Relaxed structures from a DFT study of Co3C (Pnma)

They can include metastable forms and reference structures, such as a clean host or a free molecule. Learned potentials proposed many of the starting structures, and made any amorphous part.

A crystal (Co3C, net moment 11.8 μB), relaxed in rev-vdW-DF2:
{"group": "Pnma", "cell": {"a": 4.904, "b": 6.661, "c": 4.406}, "sites": [["C", "4c", 0.1186, 0.25, 0.554], ["Co", "4c", 0.0377, 0.75, 0.8443], ["Co", "8d", 0.1814, 0.5695, 0.3296]]}
